Relaxed point defects in ZnCa2N2 (I4/mmm)

Each is one defect in a periodic cell, named by the atoms that it adds and removes. Nearby atoms may have rearranged, and its site needn't be the most stable one. Unless it was free, the lattice is the bulk crystal's, which may come from another functional.

One N vacancy (Ca24N23Zn12, charge +1), loosely relaxed in r2SCAN:
59
Lattice="7.1427 -7.1427 0 8.9284 1.7857 -6.2521 8.9284 1.7857 6.2521" pbc="T T T"
Zn 8.93 1.784 -6.151
N 12.499 -1.787 -4.423
Ca 14.203 -3.49 -4.228
Ca 10.795 -0.079 -4.23
Ca 8.924 -5.364 -2.022
Ca 12.501 -5.359 -2.035
Ca 5.346 -1.799 -2.017
Ca 8.921 -1.78 -2.032
Ca 12.503 -1.787 -2.012
Ca 16.078 -1.787 -2.034
Ca 19.656 -1.778 -2.017
Ca 12.499 1.792 -2.034
Ca 16.081 1.788 -2.021
Ca 8.929 1.782 -1.95
N 7.142 -3.564 -1.829
N 10.718 -3.558 -1.825
N 14.308 -3.593 -1.849
N 17.831 -3.593 -1.845
N 21.425 -3.572 -1.831
N 3.578 0.004 -1.829
N 7.16 0.026 -1.845
N 10.694 0.021 -1.85
N 14.277 -0.007 -1.825
N 17.858 -0.008 -1.828
Zn 7.146 -3.595 -0.003
Zn 10.717 -3.554 -0.004
Zn 14.293 -3.578 -0.017
Zn 17.856 -3.579 -0.013
Zn 21.46 -3.578 -0.005
Zn 3.541 0.007 -0.004
Zn 7.14 0.008 -0.013
Zn 10.709 0.006 -0.017
Zn 14.283 -0.016 -0.003
Zn 17.856 0.022 -0.003
N 7.141 -3.627 1.824
N 10.715 -3.566 1.825
N 14.29 -3.574 1.806
N 17.872 -3.56 1.811
N 21.486 -3.572 1.823
N 3.52 -0.006 1.824
N 7.128 -0.014 1.811
N 10.717 -0.003 1.806
N 14.285 -0.004 1.825
N 17.866 0.049 1.825
Ca 12.51 -5.35 2.032
Ca 9.018 -5.27 2.025
Ca 5.369 -1.772 2.038
Ca 8.929 -1.771 2.032
Ca 12.501 -1.787 2.036
Ca 16.066 -1.799 2.033
Ca 19.629 -1.802 2.038
Ca 15.987 1.696 2.027
Ca 12.486 1.78 2.032
Ca 8.928 1.784 2.063
Ca 14.296 -3.58 4.224
Ca 10.704 0.012 4.223
N 12.496 -1.784 4.434
N 8.93 1.787 4.487
Zn 12.499 -1.785 6.25

One Zn vacancy (Ca24N24Zn11, charge -2), loosely relaxed in r2SCAN:
59
Lattice="7.1427 -7.1427 0 8.9284 1.7857 -6.2521 8.9284 1.7857 6.2521" pbc="T T T"
N 12.504 -1.788 -4.435
Ca 14.379 -3.663 -4.247
Ca 17.766 -3.663 -4.24
Ca 7.234 0.089 -4.237
Ca 10.618 0.086 -4.247
N 8.93 1.783 -4.172
Ca 5.351 -1.799 -2.054
Ca 12.5 -1.79 -2.067
Ca 19.658 -1.782 -2.054
Ca 12.503 -5.357 -2.046
Ca 8.935 -1.781 -2.048
Ca 16.07 -1.791 -2.047
Ca 8.929 1.784 -1.951
Ca 12.504 1.786 -2.048
N 7.152 -3.559 -1.826
N 10.707 -3.577 -1.828
N 21.428 -3.575 -1.825
N 14.257 -3.545 -1.822
N 17.888 -3.54 -1.819
N 3.578 0.003 -1.827
N 7.109 -0.032 -1.817
N 10.743 -0.022 -1.821
N 14.285 0.001 -1.828
N 17.853 -0.013 -1.827
Zn 7.148 -3.555 -0.003
Zn 10.705 -3.577 -0.004
Zn 21.419 -3.569 -0.002
Zn 14.243 -3.533 -0.005
Zn 17.914 -3.524 -0.004
Zn 3.584 -0.008 -0.004
Zn 7.087 -0.047 -0.002
Zn 10.761 -0.045 -0.005
Zn 14.293 0 -0.004
Zn 17.856 -0.023 -0.004
N 7.153 -3.565 1.819
N 10.712 -3.576 1.82
N 14.262 -3.555 1.811
N 21.425 -3.579 1.82
N 17.894 -3.542 1.812
N 3.578 -0.003 1.819
N 7.113 -0.031 1.814
N 10.747 -0.032 1.812
N 14.292 -0.001 1.82
N 17.853 -0.016 1.818
Ca 8.933 1.782 1.943
Ca 12.496 -5.358 2.041
Ca 5.349 -1.796 2.045
Ca 8.931 -1.782 2.039
Ca 16.066 -1.794 2.042
Ca 19.653 -1.777 2.045
Ca 12.498 1.782 2.04
Ca 12.502 -1.79 2.061
Ca 14.382 -3.656 4.237
Ca 17.766 -3.668 4.23
Ca 7.236 0.081 4.233
Ca 10.62 0.091 4.237
N 8.923 1.785 4.164
N 12.495 -1.783 4.428
Zn 12.5 -1.787 6.249

One Zn vacancy (Ca24N24Zn11, charge -1, atomic moments summing to 0.7 μB), relaxed in r2SCAN:
59
Lattice="7.1427 -7.1427 0 8.9284 1.7857 -6.2521 8.9284 1.7857 6.2521" pbc="T T T"
N 12.505 -1.788 -4.434
Ca 14.334 -3.622 -4.251
Ca 10.663 0.046 -4.251
N 8.926 1.782 -4.237
Ca 12.5 -1.789 -2.055
Ca 8.881 -5.411 -2.012
Ca 12.505 -5.357 -2.042
Ca 5.359 -1.791 -2.045
Ca 8.933 -1.783 -2.044
Ca 16.073 -1.789 -2.045
Ca 19.647 -1.787 -2.047
Ca 8.931 1.785 -1.984
Ca 12.502 1.784 -2.044
Ca 16.121 1.829 -2.012
N 7.147 -3.568 -1.827
N 10.708 -3.576 -1.829
N 14.273 -3.559 -1.828
N 17.87 -3.559 -1.824
N 21.427 -3.573 -1.825
N 3.577 0.002 -1.829
N 7.13 -0.015 -1.826
N 10.726 -0.01 -1.827
N 14.286 -0.001 -1.827
N 17.853 -0.005 -1.826
Zn 7.146 -3.559 -0.005
Zn 10.709 -3.572 -0.005
Zn 14.267 -3.554 -0.005
Zn 21.416 -3.568 -0.002
Zn 17.879 -3.55 -0.002
Zn 3.586 -0.007 -0.005
Zn 7.124 -0.023 -0.004
Zn 10.734 -0.02 -0.004
Zn 14.289 -0.007 -0.002
Zn 17.857 -0.018 -0.003
N 7.15 -3.571 1.818
N 10.713 -3.576 1.819
N 14.276 -3.565 1.818
N 17.874 -3.559 1.82
N 21.425 -3.577 1.821
N 3.576 -0.002 1.817
N 7.132 -0.014 1.819
N 10.729 -0.016 1.819
N 14.29 -0.002 1.822
N 17.856 -0.008 1.819
Ca 8.879 -5.409 2.007
Ca 12.499 -5.358 2.037
Ca 5.356 -1.789 2.038
Ca 8.929 -1.786 2.037
Ca 12.5 -1.79 2.046
Ca 16.069 -1.791 2.036
Ca 19.645 -1.783 2.037
Ca 8.93 1.783 1.975
Ca 12.498 1.781 2.034
Ca 16.118 1.833 2.006
Ca 14.338 -3.62 4.243
Ca 10.669 0.046 4.243
N 8.93 1.783 4.228
N 12.498 -1.786 4.425
Zn 12.502 -1.788 6.248

One interstitial N atom (Ca24N25Zn12, charge +1), loosely relaxed in r2SCAN:
61
Lattice="7.1427 -7.1427 0 8.9284 1.7857 -6.2521 8.9284 1.7857 6.2521" pbc="T T T"
N 9.289 -1.376 -4.525
N 12.433 -1.789 -4.429
N 8.895 1.752 -4.426
Ca 14.266 -3.56 -4.196
Ca 10.879 0.196 -4.175
Ca 19.613 -1.792 -2.055
Ca 16.033 1.782 -2.059
Ca 12.47 -5.36 -2.001
Ca 8.88 -5.347 -2.015
Ca 5.338 -1.8 -2.014
Ca 8.89 -1.797 -2.044
Ca 12.459 -1.782 -2.022
Ca 16.056 -1.775 -1.981
Ca 8.906 1.777 -2.022
Ca 12.501 1.814 -1.983
N 10.663 -3.559 -1.85
N 17.82 -0.01 -1.904
N 7.065 -3.615 -1.769
N 14.243 -3.579 -1.809
N 17.832 -3.566 -1.816
N 21.389 -3.579 -1.796
N 3.551 0.02 -1.829
N 7.124 -0.016 -1.849
N 10.698 0.019 -1.817
N 14.255 0.004 -1.814
Zn 18.157 0.34 -0.185
Zn 7.086 -3.599 0.042
Zn 10.662 -3.569 -0.023
Zn 14.208 -3.622 0.008
Zn 21.391 -3.58 0.021
Zn 17.813 -3.543 0.006
Zn 3.573 0.04 -0.006
Zn 7.122 -0.024 -0.022
Zn 10.701 0.017 -0.005
Zn 14.28 -0.015 0.007
Zn 21.349 0.015 -0.007
Zn 17.838 3.513 -0.005
N 14.166 -3.665 1.836
N 10.663 -3.568 1.8
N 21.392 -3.576 1.847
N 17.816 -3.547 1.834
N 17.35 -0.495 1.814
N 7.122 -0.025 1.801
N 10.707 0.018 1.814
N 14.286 -0.018 1.837
N 3.605 0.062 1.823
N 7.097 -3.588 1.867
Ca 12.458 -5.367 2.036
Ca 8.89 -5.321 2.041
Ca 5.365 -1.79 2.042
Ca 8.891 -1.792 1.998
Ca 12.42 -1.807 2.024
Ca 8.877 1.739 2.027
Ca 12.465 1.782 2.03
Ca 15.807 -2.027 2.118
Ca 19.681 -1.87 2.057
Ca 15.955 1.858 2.056
Ca 10.739 0.051 4.165
Ca 14.208 -3.624 4.291
N 12.461 -1.789 4.417
N 8.891 1.774 4.418

One interstitial N atom (Ca24N25Zn12, charge +3), loosely relaxed in r2SCAN:
61
Lattice="7.1427 -7.1427 0 8.9284 1.7857 -6.2521 8.9284 1.7857 6.2521" pbc="T T T"
N 16.127 -5.293 -4.454
N 12.355 -1.768 -4.458
Ca 14.251 -3.452 -4.219
Ca 10.773 0.116 -4.209
Ca 7.141 0.495 -4.123
Ca 16.067 -1.85 -2.05
Ca 12.459 -5.305 -1.951
Ca 16.112 -5.306 -1.975
Ca 5.455 -1.803 -1.973
Ca 8.829 -1.776 -1.972
Ca 12.439 -1.769 -2.024
Ca 19.645 -1.793 -2.008
Ca 12.499 1.791 -2.008
Ca 8.964 -5.413 -1.949
N 10.667 -0.003 -1.852
N 7.143 -3.704 -1.755
N 17.869 -3.557 -1.807
N 21.412 -3.587 -1.804
N 10.659 -3.544 -1.827
N 14.258 -3.545 -1.849
N 3.622 -0.032 -1.823
N 14.253 -0.007 -1.801
N 17.885 -0.005 -1.802
N 7.139 0.137 -1.764
Zn 14.591 0.003 -0.06
Zn 17.545 0.013 -0.06
Zn 14.249 -3.591 -0.027
Zn 17.904 -3.588 0.008
Zn 21.377 -3.554 0.01
Zn 10.679 -3.548 -0.001
Zn 3.604 -0.025 0.002
Zn 10.748 -0.022 -0.027
Zn 7.144 0.061 0.043
Zn 7.14 -3.632 0.051
N 10.708 -3.569 1.826
N 14.232 -3.638 1.8
N 17.927 -3.628 1.837
N 21.354 -3.513 1.84
N 3.578 -0.003 1.829
N 10.859 -0.019 1.796
N 14.856 0.019 1.798
N 17.277 -0.007 1.798
N 7.118 -3.541 1.865
N 7.166 -0.023 1.856
Ca 12.469 -5.383 2.039
Ca 8.95 -5.333 2.037
Ca 12.44 -1.903 2.044
Ca 5.363 -1.766 2.033
Ca 8.919 -1.81 2.03
Ca 8.962 1.664 2.031
Ca 16.069 -2.279 2.132
Ca 19.655 -1.825 2.064
Ca 12.486 1.824 2.069
N 16.068 -0.001 2.412
Ca 10.774 -0.018 4.227
Ca 7.144 0.065 4.195
Ca 14.244 -3.625 4.279
N 12.542 -1.785 4.398
N 8.949 1.751 4.4
Zn 16.105 -5.344 6.223
Zn 12.466 -1.764 6.223

One interstitial N atom (Ca24N25Zn12, charge -1), loosely relaxed in r2SCAN:
61
Lattice="7.1427 -7.1427 0 8.9284 1.7857 -6.2521 8.9284 1.7857 6.2521" pbc="T T T"
Zn 12.437 -1.788 -6.199
N 12.481 -1.796 -4.366
N 8.91 1.758 -4.377
Ca 14.242 -3.598 -4.192
Ca 17.82 -3.588 -4.196
Ca 10.691 -3.574 -4.135
Ca 10.681 -0.035 -4.145
N 8.951 -1.802 -3.788
Ca 16.016 -1.8 -2.079
Ca 8.894 -5.36 -1.999
Ca 12.479 -5.375 -2.005
Ca 5.324 -1.793 -2.016
Ca 12.471 -1.777 -1.983
Ca 19.555 -1.746 -2.003
Ca 8.903 1.773 -1.996
Ca 12.481 1.799 -1.992
N 7.074 -3.596 -1.784
N 14.252 -3.58 -1.8
N 17.812 -3.565 -1.802
N 21.379 -3.549 -1.806
N 3.532 -0.012 -1.793
N 7.086 0.014 -1.792
N 14.238 0.006 -1.828
N 10.726 -3.618 -1.736
Ca 8.887 -1.781 -1.679
N 10.719 0.039 -1.745
Zn 17.402 0.067 -0.408
Zn 7.043 -3.645 0.022
Zn 14.274 -3.552 0.027
Zn 21.403 -3.573 0.022
Zn 17.824 -3.519 0.032
Zn 3.521 -0.026 0.033
Zn 14.383 0.006 0.011
Zn 7.043 0.066 0.013
Zn 17.815 3.502 0.038
Zn 10.748 -3.627 0.067
Zn 10.755 0.066 0.059
N 18.142 -0.055 1.178
N 7.082 -3.619 1.824
N 7.077 0.043 1.813
N 10.711 -3.583 1.877
N 17.848 -3.567 1.868
N 21.419 -3.588 1.85
N 14.277 -3.546 1.854
Ca 8.901 -1.786 1.918
N 3.527 -0.012 1.86
N 10.726 0.027 1.868
N 14.307 -0.001 1.855
Ca 12.45 -5.338 2.062
Ca 16.055 -5.336 2.066
Ca 5.313 -1.795 2.051
Ca 12.492 -1.765 2.071
Ca 16.107 -1.757 2.075
Ca 16.097 1.749 2.067
Ca 12.492 1.786 2.068
N 8.846 -1.771 4.09
Ca 14.246 -3.569 4.246
Ca 7.079 0.038 4.15
Ca 10.632 -0.022 4.234
N 16.024 -5.347 4.454
N 12.438 -1.781 4.475

One interstitial N atom (Ca24N25Zn12, charge -3), relaxed in r2SCAN:
61
Lattice="7.1427 -7.1427 0 8.9284 1.7857 -6.2521 8.9284 1.7857 6.2521" pbc="T T T"
N 16.113 -5.322 -4.372
N 12.511 -1.782 -4.431
Ca 14.275 -3.615 -4.217
Ca 10.679 -0.016 -4.216
Ca 7.141 -0.011 -4.108
Ca 8.895 -5.401 -2.024
Ca 12.487 -5.353 -2.046
Ca 5.362 -1.793 -2.039
Ca 8.937 -1.808 -2.044
Ca 12.532 -1.762 -2.022
Ca 16.078 -1.762 -2.034
Ca 19.647 -1.796 -1.977
Ca 8.927 1.774 -2.041
Ca 12.531 1.781 -2.035
N 21.382 -3.54 -1.882
N 14.238 -0.055 -1.882
N 17.904 -0.058 -1.88
N 7.137 -3.585 -1.819
N 10.71 -3.579 -1.817
N 14.286 -3.577 -1.822
N 17.846 -3.592 -1.822
N 3.567 -0.013 -1.82
N 7.136 -0.005 -1.787
N 10.711 -0.008 -1.821
Zn 21.696 -3.852 -0.001
Zn 3.59 -3.558 0
Zn 7.14 -3.588 0.002
Zn 10.712 -3.575 0.001
Zn 14.29 -3.583 -0.001
Zn 17.846 -3.597 -0.002
Zn 3.575 -0.019 0.001
Zn 7.141 -0.002 0
Zn 10.711 -0.006 0
Zn 14.548 0.261 0
Zn 17.586 0.262 0.001
N 16.069 1.773 0
Zn 17.581 3.286 0.001
N 7.141 -3.588 1.823
N 10.714 -3.583 1.82
N 14.289 -3.58 1.82
N 17.847 -3.59 1.819
N 3.572 -0.013 1.822
N 7.148 -0.011 1.787
N 10.717 -0.01 1.822
N 21.379 -3.536 1.88
N 14.238 -0.054 1.882
N 17.901 -0.054 1.883
Ca 8.894 -5.402 2.019
Ca 12.488 -5.354 2.044
Ca 5.36 -1.793 2.039
Ca 8.938 -1.808 2.046
Ca 12.532 -1.763 2.024
Ca 16.075 -1.761 2.037
Ca 19.64 -1.793 1.979
Ca 8.925 1.774 2.041
Ca 12.529 1.781 2.037
Ca 7.143 -0.012 4.108
Ca 14.278 -3.617 4.216
Ca 10.68 -0.015 4.217
N 16.114 -5.322 4.372
N 12.51 -1.783 4.432

One interstitial N atom (Ca24N25Zn12, charge +2, atomic moments summing to 0.6 μB), loosely relaxed in r2SCAN:
61
Lattice="7.1427 -7.1427 0 8.9284 1.7857 -6.2521 8.9284 1.7857 6.2521" pbc="T T T"
N 12.348 -1.765 -4.466
N 16.113 -5.271 -4.432
Ca 14.25 -3.457 -4.206
Ca 10.747 0.111 -4.214
Ca 7.141 0.458 -4.139
Ca 8.962 -5.41 -1.956
Ca 12.463 -5.305 -1.955
Ca 16.1 -5.307 -1.971
Ca 5.479 -1.802 -1.997
Ca 8.806 -1.773 -1.995
Ca 12.445 -1.763 -2.033
Ca 16.064 -1.839 -2.046
Ca 19.639 -1.788 -2.01
Ca 12.503 1.787 -2.009
N 10.664 -0.002 -1.86
N 17.87 -3.562 -1.796
N 21.41 -3.582 -1.795
N 10.655 -3.538 -1.825
N 14.253 -3.536 -1.835
N 3.624 -0.033 -1.824
N 14.246 0.002 -1.828
N 17.893 -0.003 -1.83
N 7.144 -3.709 -1.741
N 7.137 0.141 -1.746
Zn 14.594 -0.006 -0.076
Zn 17.546 0.01 -0.078
Zn 7.175 -7.12 -0.01
Zn 14.251 -3.597 -0.012
Zn 17.904 -3.592 0.019
Zn 21.376 -3.552 0.021
Zn 10.681 -3.543 0
Zn 3.602 -0.029 0.002
Zn 10.744 -0.025 -0.034
Zn 7.141 -3.64 0.061
Zn 7.14 0.068 0.056
N 14.244 -3.66 1.818
N 10.717 -3.567 1.827
N 3.567 -0.007 1.829
N 10.865 -0.026 1.788
N 14.848 0.013 1.768
N 17.294 -0.008 1.767
N 17.923 -3.647 1.851
N 7.121 -3.547 1.875
N 21.358 -3.499 1.853
N 7.162 -0.026 1.87
Ca 12.474 -5.384 2.047
Ca 8.948 -5.33 2.048
Ca 12.463 -1.898 2.04
Ca 5.366 -1.768 2.034
Ca 8.914 -1.807 2.032
Ca 8.959 1.668 2.047
Ca 16.068 -2.245 2.113
Ca 19.639 -1.82 2.066
Ca 12.498 1.818 2.069
N 16.074 -0.001 2.4
Ca 10.769 -0.023 4.218
Ca 7.15 0.053 4.204
Ca 14.255 -3.624 4.278
N 12.545 -1.785 4.391
N 8.956 1.75 4.418
Zn 12.469 -1.762 6.217

One interstitial N atom (Ca24N25Zn12, charge -2, atomic moments summing to 0.7 μB), loosely relaxed in r2SCAN:
61
Lattice="7.1427 -7.1427 0 8.9284 1.7857 -6.2521 8.9284 1.7857 6.2521" pbc="T T T"
N 16.11 -5.327 -4.372
N 12.5 -1.796 -4.43
Ca 14.293 -3.6 -4.214
Ca 10.692 -0.002 -4.214
Ca 7.143 -0.01 -4.084
Ca 8.895 -5.401 -2.019
Ca 12.489 -5.359 -2.028
Ca 5.354 -1.799 -2.034
Ca 8.937 -1.804 -2.025
Ca 12.533 -1.762 -2.017
Ca 16.061 -1.778 -2.036
Ca 19.644 -1.796 -1.989
Ca 8.93 1.779 -2.034
Ca 12.519 1.766 -2.037
N 21.396 -3.551 -1.853
N 14.245 -0.05 -1.88
N 7.142 -3.577 -1.821
N 10.71 -3.58 -1.823
N 14.279 -3.584 -1.821
N 17.855 -3.582 -1.823
N 3.571 -0.009 -1.82
N 7.135 -0.007 -1.786
N 10.707 -0.01 -1.822
N 17.885 -0.042 -1.849
Zn 21.695 -3.85 -0.003
Zn 3.582 -3.57 0
Zn 7.143 -3.583 0.001
Zn 10.712 -3.574 0.001
Zn 14.286 -3.586 0
Zn 17.854 -3.593 -0.001
Zn 3.576 -0.018 0.002
Zn 7.14 -0.003 0
Zn 10.709 -0.007 0
Zn 14.526 0.237 -0.001
Zn 17.589 0.261 0.003
N 16.073 1.775 0
Zn 17.613 3.313 0.001
N 7.146 -3.58 1.822
N 10.715 -3.579 1.824
N 14.283 -3.586 1.822
N 17.859 -3.581 1.82
N 21.398 -3.551 1.848
N 3.575 -0.01 1.823
N 7.146 -0.011 1.786
N 10.711 -0.012 1.821
N 14.245 -0.048 1.879
N 17.887 -0.042 1.854
Ca 8.894 -5.4 2.016
Ca 12.487 -5.358 2.026
Ca 5.353 -1.799 2.034
Ca 8.935 -1.803 2.027
Ca 12.531 -1.761 2.019
Ca 16.058 -1.778 2.038
Ca 19.639 -1.795 1.991
Ca 8.929 1.779 2.036
Ca 12.517 1.764 2.04
Ca 7.141 -0.01 4.084
Ca 14.297 -3.601 4.214
Ca 10.694 0 4.213
N 16.111 -5.329 4.373
N 12.497 -1.797 4.431

One interstitial Zn atom (Ca24N24Zn13, charge +2), relaxed in r2SCAN:
61
Lattice="7.1427 -7.1427 0 8.9284 1.7857 -6.2521 8.9284 1.7857 6.2521" pbc="T T T"
N 16.106 -5.279 -4.469
N 12.456 -1.766 -4.394
Ca 14.286 -3.483 -4.249
Ca 10.724 0.027 -4.203
Ca 12.503 -5.368 -2.06
Ca 8.926 -5.348 -2.062
Ca 16.097 -5.347 -2.053
N 7.131 -3.471 -1.956
Ca 12.587 -1.783 -2.003
Ca 16.088 -1.796 -2.045
Ca 19.612 -1.799 -2.02
N 7.147 -0.095 -1.96
Ca 12.529 1.799 -2.019
Ca 16.053 1.797 -2.046
N 14.306 -3.615 -1.859
N 10.785 -3.605 -1.792
N 17.847 -3.577 -1.849
N 21.431 -3.564 -1.847
Ca 4.996 -1.799 -1.841
Ca 9.287 -1.777 -1.841
N 3.496 0.033 -1.789
N 10.789 0.036 -1.786
N 14.323 -0.008 -1.734
N 17.814 0.01 -1.733
Zn 7.142 -3.473 -0.097
Zn 7.14 -0.101 -0.101
Zn 7.182 -7.052 -0.042
Zn 14.245 -3.662 -0.042
Zn 10.774 -3.629 0.033
Zn 17.91 -3.636 -0.035
Zn 21.37 -3.506 -0.033
Zn 10.799 0.047 0.04
Zn 21.343 -0.049 0.042
Zn 3.509 0.055 0.036
Zn 14.388 -0.002 0.094
Zn 17.75 0.002 0.094
N 7.133 -3.535 1.731
N 7.151 -0.042 1.727
N 14.252 -3.655 1.783
N 10.721 -3.568 1.846
N 17.889 -3.648 1.789
N 21.395 -3.497 1.792
Ca 16.061 -2.149 1.842
N 3.565 -0.007 1.849
Ca 16.079 2.15 1.837
N 10.758 -0.024 1.857
Ca 12.485 -5.386 2.019
Ca 8.939 -5.328 2.017
Ca 5.344 -1.769 2.042
Ca 8.936 -1.805 2.041
N 14.382 -0.009 1.953
N 17.76 0.004 1.953
Ca 8.922 1.697 2.004
Ca 12.486 -1.815 2.052
Ca 19.628 -1.784 2.059
Ca 12.509 1.781 2.06
Zn 16.072 0.002 3.119
Ca 14.256 -3.584 4.198
Ca 10.627 -0.004 4.248
N 16.046 -5.311 4.394
N 12.415 -1.82 4.468

N in place of one Ca atom (Ca23N25Zn12, charge +1), loosely relaxed in r2SCAN:
60
Lattice="7.1427 -7.1427 0 8.9284 1.7857 -6.2521 8.9284 1.7857 6.2521" pbc="T T T"
Zn 16.045 -5.343 -6.24
N 12.502 -1.786 -4.435
N 8.937 1.769 -4.34
Ca 14.181 -3.483 -4.131
Ca 10.805 -0.099 -4.13
N 8.903 1.78 -3.152
Ca 8.954 -5.334 -2.051
Ca 12.555 -5.372 -2.017
Ca 5.312 -1.835 -2.008
Ca 12.492 -1.793 -1.975
Ca 16.085 -1.841 -2.008
Ca 8.912 -1.741 -2.016
Ca 19.693 -1.739 -2.006
Ca 16.034 1.748 -2.045
Ca 12.445 1.79 -2.006
N 7.13 -3.607 -1.829
N 10.694 -3.592 -1.836
N 21.453 -3.572 -1.837
N 14.179 -3.47 -1.832
N 17.997 -3.431 -1.826
N 7.002 -0.139 -1.824
N 10.811 -0.11 -1.831
N 3.542 -0.005 -1.83
N 14.292 0.004 -1.836
N 17.861 0.032 -1.841
Zn 7.139 -3.634 -0.006
Zn 10.703 -3.59 -0.012
Zn 14.312 -3.599 -0.026
Zn 17.86 -3.57 -0.024
Zn 21.485 -3.58 -0.013
Zn 3.513 0.007 -0.007
Zn 7.139 -0.005 -0.021
Zn 10.682 0.022 -0.025
Zn 14.285 -0.006 -0.012
Zn 17.853 0.054 -0.017
N 7.137 -3.674 1.821
N 10.733 -3.557 1.817
N 14.306 -3.598 1.803
N 17.857 -3.567 1.806
N 21.517 -3.582 1.813
N 3.474 0 1.818
N 7.139 -0.001 1.808
N 10.687 0.013 1.805
N 14.258 -0.031 1.817
N 17.855 0.087 1.809
Ca 12.509 -5.362 2.024
Ca 16.075 -5.355 1.968
Ca 5.359 -1.782 2.035
Ca 8.92 -1.783 2.023
Ca 12.493 -1.79 1.987
Ca 16.069 -1.798 2.031
Ca 19.64 -1.789 2.038
Ca 12.481 1.781 2.032
Ca 9.033 -5.249 2.119
Ca 15.953 1.664 2.121
Ca 14.268 -3.565 4.198
Ca 10.727 -0.011 4.205
N 12.496 -1.783 4.415
N 8.931 1.775 4.492
Zn 12.495 -1.79 6.243

N in place of one Ca atom (Ca23N25Zn12, charge -1), loosely relaxed in r2SCAN:
60
Lattice="7.1427 -7.1427 0 8.9284 1.7857 -6.2521 8.9284 1.7857 6.2521" pbc="T T T"
N 16.044 -5.327 -4.7
N 12.458 -1.741 -4.452
Ca 14.343 -3.628 -4.153
Ca 10.598 0.115 -4.233
Ca 17.762 -3.625 -4.147
Ca 7.202 0.095 -4.144
Ca 12.508 -1.791 -2.062
Ca 16.071 1.811 -2.068
Ca 12.558 -5.336 -2.003
Ca 5.301 -1.798 -2.033
Ca 8.776 -1.837 -2.029
Ca 16.048 -1.838 -2.007
Ca 19.654 -1.732 -2.031
Ca 12.554 1.945 -2.034
N 7.105 -3.601 -1.807
N 10.638 -3.491 -1.833
N 21.462 -3.533 -1.807
N 14.145 -3.433 -1.825
N 17.999 -3.441 -1.821
N 7.01 -0.152 -1.816
N 10.789 -0.055 -1.805
N 3.538 0.042 -1.791
N 17.818 0.032 -1.786
N 14.205 0.078 -1.835
N 9.88 0.804 -1.843
Zn 7.101 -3.6 0.028
Zn 14.269 -3.559 -0.031
Zn 10.663 -3.505 0
Zn 17.862 -3.542 -0.025
Zn 21.471 -3.539 0.029
Zn 3.537 0.049 0.032
Zn 7.128 -0.022 -0.02
Zn 17.812 0.02 0.038
Zn 14.204 0.054 -0.003
Zn 10.96 -0.224 0.125
N 10.696 -3.561 1.826
N 14.271 -3.56 1.8
N 17.858 -3.543 1.802
N 7.121 0.001 1.805
N 14.277 0.023 1.825
Ca 16.071 -5.355 1.887
N 7.119 -3.561 1.857
N 21.423 -3.549 1.859
N 3.54 0.025 1.864
N 10.687 0.022 1.883
N 17.833 0.026 1.87
Ca 12.49 -5.329 2.013
Ca 5.317 -1.774 2.039
Ca 12.515 -1.799 2.03
Ca 16.036 -1.779 2.013
Ca 19.635 -1.743 2.038
Ca 8.879 -1.795 2.07
Ca 12.51 1.837 2.067
N 16.055 -5.34 4.216
Ca 14.302 -3.583 4.18
Ca 17.829 -3.571 4.182
Ca 10.681 0.034 4.22
N 12.484 -1.771 4.411
Zn 16.036 -5.323 6.028
Zn 12.484 -1.767 6.238

N in place of one Ca atom (Ca23N25Zn12, charge -3), loosely relaxed in r2SCAN:
60
Lattice="7.1427 -7.1427 0 8.9284 1.7857 -6.2521 8.9284 1.7857 6.2521" pbc="T T T"
Zn 12.494 -1.788 -6.242
N 16.211 -5.18 -4.905
N 12.5 -1.783 -4.421
Ca 14.339 -3.616 -4.097
Ca 17.862 -3.57 -4.07
Ca 7.189 0.048 -4.114
Ca 10.663 0.061 -4.104
N 8.913 1.781 -3.641
Ca 16.035 1.754 -2.104
Ca 8.885 -5.402 -2.025
Ca 12.559 -5.37 -1.985
Ca 5.311 -1.836 -2.017
Ca 12.493 -1.784 -2.017
Ca 16.09 -1.843 -1.966
Ca 8.914 -1.716 -1.983
Ca 19.689 -1.744 -1.988
Ca 12.432 1.802 -1.964
N 7.128 -3.615 -1.777
N 10.663 -3.616 -1.813
N 21.438 -3.575 -1.816
N 14.133 -3.43 -1.763
N 18.027 -3.396 -1.757
N 6.952 -0.186 -1.799
N 10.844 -0.138 -1.762
N 3.529 -0.013 -1.784
N 14.303 0.022 -1.824
N 17.854 0.005 -1.82
Zn 17.596 3.22 -0.319
Zn 10.679 -3.61 0.008
Zn 14.27 -3.555 0.021
Zn 21.581 -3.591 0.032
Zn 17.875 -3.537 0.026
Zn 3.501 -0.007 0.05
Zn 7.097 -0.041 -0.018
Zn 10.733 -0.017 0.023
Zn 14.326 0.039 0.003
Zn 17.845 0.162 0.03
Zn 7.136 -3.635 0.053
N 10.719 -3.575 1.837
N 14.28 -3.556 1.844
N 7.123 -0.026 1.799
N 10.738 -0.015 1.846
N 14.293 0.002 1.83
N 7.152 -3.583 1.891
N 17.867 -3.564 1.85
N 21.446 -3.567 1.883
N 3.561 0.011 1.889
N 17.861 0.016 1.884
Ca 8.928 1.779 1.905
Ca 12.502 -1.789 2.026
Ca 12.499 -5.368 2.063
Ca 5.338 -1.8 2.062
Ca 8.918 -1.795 2.065
Ca 16.093 -1.775 2.078
Ca 19.637 -1.785 2.065
Ca 12.516 1.808 2.076
Ca 14.32 -3.623 4.214
Ca 10.678 0.023 4.207
N 8.929 1.782 4.153
N 12.498 -1.79 4.43
